Relaxed crystal structures

LiBO2 (Aem2), relaxed in r2SCAN+rVV10:
{"group": "Aem2", "cell": {"a": 6.074, "b": 5.561, "c": 4.322}, "sites": [["Li", "4c", 0.3747, 0.25, 0.88], ["B", "4c", 0.1154, 0.25, 0.3505], ["O", "4c", 0.076, 0.25, 0.0293], ["O", "4c", 0.3216, 0.25, 0.4474]]}

LiBO2 (Aem2), relaxed in r2SCAN:
{"group": "Aem2", "cell": {"a": 6.068, "b": 5.757, "c": 4.336}, "sites": [["Li", "4c", 0.3748, 0.25, 0.88], ["B", "4c", 0.1151, 0.25, 0.3529], ["O", "4c", 0.076, 0.25, 0.0323], ["O", "4c", 0.3213, 0.25, 0.4497]]}

HBO2 (Cmc21), relaxed in r2SCAN+rVV10:
{"group": "Cmc2_1", "cell": {"a": 2.466, "b": 9.037, "c": 4.449}, "sites": [["B", "4a", 0, 0.0879, 0.34], ["O", "4a", 0, 0.6655, 0.4116], ["O", "4a", 0, 0.057, 0.003], ["H", "4a", 0, 0.1585, 0.907]]}

HBO2 (P1), relaxed in r2SCAN+rVV10:
{"group": "P1", "cell": {"a": 4.306, "b": 4.172, "c": 4.705, "alpha": 101.34, "beta": 123.89, "gamma": 62.56}, "sites": [["B", "1a", 0.026, 0.976, 0.092], ["B", "1a", 0.316, 0.3265, -0.0061], ["O", "1a", 0.3352, 0.0535, 0.1264], ["O", "1a", 0.6383, 0.2817, 0.9782], ["O", "1a", -0.021, 0.6701, 0.8751], ["O", "1a", 0.2122, 0.8437, 0.4633], ["H", "1a", 1.0707, 0.7603, 0.5157], ["H", "1a", 0.5251, 0.7441, 0.6411]]}

HBO2 (P21), relaxed in r2SCAN+rVV10:
{"group": "P2_1", "cell": {"a": 3.525, "b": 3.55, "c": 4.136, "beta": 104.12}, "sites": [["B", "2a", 0.7324, 0, 0.0024], ["O", "2a", 0.0532, 0.7463, 0.2031], ["O", "2a", 0.5518, 0.2481, 0.2019], ["H", "2a", 0.2126, 0.8053, 0.4371]]}

AlO(OH) (P21), relaxed in r2SCAN+rVV10:
{"group": "P2_1", "cell": {"a": 4.396, "b": 4.421, "c": 3.608, "beta": 91.46}, "sites": [["Al", "2a", 0.7337, 0, -0.0029], ["O", "2a", 0.05, 0.8015, 0.2207], ["O", "2a", 0.4579, 0.2059, 0.2304], ["H", "2a", 0.2133, 0.9629, 0.2807]]}
